Relaxed crystal structures

Tb4CS2 (Cmmm), relaxed in r2SCAN:
{"group": "Cmmm", "cell": {"a": 7.782, "b": 10.879, "c": 3.788}, "sites": [["Tb", "4g", 0.2804, 0, 0], ["Tb", "4j", 0, 0.2703, 0.5], ["C", "2c", 0.5, 0, 0.5], ["S", "4e", 0.25, 0.25, 0]]}

La5CS4 (I4/m), relaxed in r2SCAN:
{"group": "I4/m", "cell": {"a": 9.209, "c": 5.853}, "sites": [["La", "2a", 0, 0, 0], ["La", "8h", 0.223, 0.4074, 0], ["C", "2b", 0, 0, 0.5], ["S", "8h", 0.0953, 0.6981, 0]]}

Tm3CS2 (Immm), relaxed in r2SCAN:
{"group": "Immm", "cell": {"a": 3.663, "b": 5.296, "c": 11.48}, "sites": [["Tm", "2a", 0, 0, 0], ["Tm", "4i", 0, 0, 0.3592], ["C", "2d", 0.5, 0, 0.5], ["S", "4j", 0.5, 0, 0.1726]]}

Hf3CS3 (R3m), relaxed in r2SCAN:
{"group": "R3m", "cell": {"a": 3.474, "c": 36.231}, "sites": [["S", "3a", 0, 0, 0], ["Hf", "3a", 0, 0, 0.1106], ["S", "3a", 0, 0, 0.2454], ["Hf", "3a", 0, 0, 0.3753], ["S", "3a", 0, 0, 0.4924], ["C", "3a", 0, 0, 0.746], ["Hf", "3a", 0, 0, 0.8716]]}

La5CS4 (C2/m), relaxed in r2SCAN:
{"group": "C2/m", "cell": {"a": 13.785, "b": 4.078, "c": 10.176, "beta": 119.95}, "sites": [["C", "2a", 0, 0, 0], ["La", "2c", 0, 0, 0.5], ["La", "4i", 0.1853, 0, 0.2766], ["La", "4i", 0.5887, 0, 0.9117], ["S", "4i", 0.1971, 0, 0.8017], ["S", "4i", 0.3969, 0, 0.5957]]}
